Relaxed structures from a DFT study of WOCl4 (I4)

They can include metastable forms and reference structures, such as a clean host or a free molecule. Learned potentials proposed many of the starting structures, and made any amorphous part.

A crystal (WOCl4), relaxed in rev-vdW-DF2:
{"group": "I4", "cell": {"a": 8.532, "c": 3.904}, "sites": [["Cl", "8c", 0.0697, 0.741, 0.0817], ["O", "2a", 0, 0, 0.5628], ["W", "2a", 0, 0, 0.0114]]}
